Relaxed surfaces of Sr2Th4H13 (Pmm2)

Miller indices refer to the conventional cell with roughly a = 3.9 Å, b = 5.6 Å, c = 11.9 Å. A slab's termination, or an adsorbate's site, needn't be the most stable one. Unless it was free, the lattice is the bulk crystal's, which may come from another functional.

A (001) slab (13 H, 2 Sr and 4 Th atoms), relaxed in r2SCAN with the first 6 atoms held:
19
Lattice="3.8677 0 0 0 5.5848 0 0 0 25.5411" pbc="T T F"
H 0 1.414 11.827
Th 1.934 2.792 11.79
H 0 4.17 11.827
Th 0 0 13.762
H 1.934 1.404 13.762
H 1.934 4.181 13.762
H 0 1.312 7.929
H 0 4.273 7.929
Sr 1.934 2.792 7.97
Th 0 0 9.845
H 1.934 1.341 9.897
H 1.934 4.244 9.897
H 0 1.395 15.556
H 0 4.189 15.556
Th 1.934 2.792 15.85
H 0 2.792 17.144
Sr 0 0 17.573
H 1.934 1.416 17.675
H 1.934 4.169 17.675

A (013) slab (52 H, 8 Sr and 16 Th atoms), relaxed in r2SCAN with the first 34 atoms held:
76
Lattice="3.8677 0 0 0 20.5629 0 0 0 27.4989" pbc="T T F"
H 0 6.766 11.245
H 0 13.435 11.243
H 1.934 10.181 11.306
Th 1.934 1.035 12.043
Th 0 4.492 12.001
Th 1.934 7.91 12.014
Sr 1.934 14.768 12.009
Sr 0 18.203 11.998
Th 0 11.297 12.07
H 0 2.302 12.66
H 1.934 19.446 12.748
H 1.934 5.635 12.816
H 0 9.012 12.843
H 1.934 12.385 12.874
H 0 15.928 13.017
H 0 0.202 13.213
H 1.934 1.074 14.307
H 0 4.587 14.286
H 1.934 7.898 14.426
H 0 11.316 14.483
H 1.934 14.732 14.544
H 0 17.985 14.481
Sr 0 2.19 15.235
Th 0 9.042 15.239
Sr 1.934 19.318 15.246
Th 1.934 5.586 15.28
Th 1.934 12.46 15.252
Th 0 15.848 15.307
H 0 6.853 15.898
H 1.934 3.433 15.986
H 1.934 10.186 16.054
H 0 13.562 16.08
H 1.934 16.935 16.112
H 0 20.479 16.255
H 0 16.241 7.743
H 1.934 12.398 7.782
H 0 8.735 7.924
H 0 2.261 8.017
H 1.934 19.406 8.007
H 1.934 5.603 8.054
Th 0 0.027 8.77
Th 1.934 3.336 8.807
Sr 1.934 10.107 8.79
Sr 0 13.596 8.754
Th 0 6.636 8.929
Th 1.934 17.151 8.858
H 0 18.377 9.331
H 1.934 14.924 9.388
H 1.934 1.106 9.596
H 0 4.399 9.628
H 1.934 7.756 9.639
H 0 11.321 9.746
H 0 16.292 9.97
H 0 0.054 10.998
H 1.934 17.106 11.045
H 1.934 3.329 11.147
H 0 4.733 16.452
H 0 9.184 17.494
H 1.934 5.65 17.561
H 1.934 12.453 17.65
H 0 15.85 17.689
H 1.934 19.195 17.748
H 0 1.953 17.8
Th 0 13.598 18.408
Th 1.934 16.945 18.448
Sr 1.934 3.337 18.482
Sr 0 6.831 18.489
Th 1.934 10.165 18.495
Th 0 20.291 18.467
H 0 11.43 19.049
H 1.934 8.027 19.2
H 1.934 14.696 19.222
H 1.934 0.815 19.316
H 0 18.049 19.262
H 0 4.516 19.468
H 0 9.386 19.583

A (110) slab (52 H, 8 Sr and 16 Th atoms), relaxed in r2SCAN with the first 31 atoms held:
76
Lattice="6.7933 0 0 0 11.9215 0 0 0 27.5689" pbc="T T F"
Sr 5.786 1.998 11.81
Th 2.389 4.06 11.81
Th 5.786 5.979 11.81
Th 2.389 7.95 11.81
Th 5.786 9.988 11.81
Sr 2.389 11.919 11.81
H 3.427 2.148 12.528
H 0.177 4.085 12.63
H 3.552 6.015 12.615
H 0.134 7.951 12.6
H 3.542 9.756 12.608
H 0.098 11.81 12.575
H 4.685 11.424 13.4
H 2.4 4.085 14.169
H 5.818 6.015 14.184
H 2.443 7.951 14.199
H 5.828 9.756 14.191
H 2.478 11.81 14.224
H 5.943 2.148 14.271
Sr 3.584 1.998 14.989
Th 0.187 4.06 14.989
Th 3.584 5.979 14.989
Th 0.187 7.95 14.989
Th 3.584 9.988 14.989
Sr 0.187 11.919 14.989
H 1.225 2.148 15.708
H 4.768 4.085 15.81
H 1.35 6.015 15.795
H 4.725 7.951 15.78
H 1.34 9.756 15.788
H 4.689 11.81 15.755
H 3.634 2.213 7.717
H 0.251 11.693 7.657
H 0.01 4.131 7.813
H 3.394 9.807 7.828
H 3.376 5.963 7.869
H 6.76 7.971 7.888
Sr 4.695 0.002 8.582
Sr 1.282 2.028 8.592
Th 4.601 4.11 8.72
Th 1.145 6.025 8.662
Th 4.507 7.907 8.677
Th 1.208 9.84 8.738
H 2.355 11.781 9.238
H 5.721 2.148 9.26
H 2.353 4.133 9.414
H 2.311 7.894 9.449
H 5.716 9.733 9.395
H 5.717 6.035 9.464
H 0.102 11.42 10.149
H 1.346 2.145 11.032
H 4.617 4.099 10.983
H 1.222 6.016 10.967
H 4.641 7.951 10.983
H 1.233 9.766 11.009
H 4.687 11.807 10.987
H 2.487 11.399 16.575
H 3.628 6.024 17.315
H 0.275 11.809 17.29
H 0.245 4.119 17.388
H 0.285 7.959 17.366
H 3.653 9.764 17.408
H 3.689 2.149 17.544
Th 4.776 4.124 18.063
Th 1.438 6.034 18.107
Th 4.842 7.901 18.065
Th 1.343 10.025 18.134
Sr 4.883 0.015 18.274
Sr 1.324 1.901 18.284
H 2.562 4.136 18.949
H 6.006 5.987 18.917
H 2.582 8.004 18.883
H 5.944 9.697 18.876
H 2.621 11.694 19.022
H 5.78 2.309 19.054
H 0.353 11.61 19.424
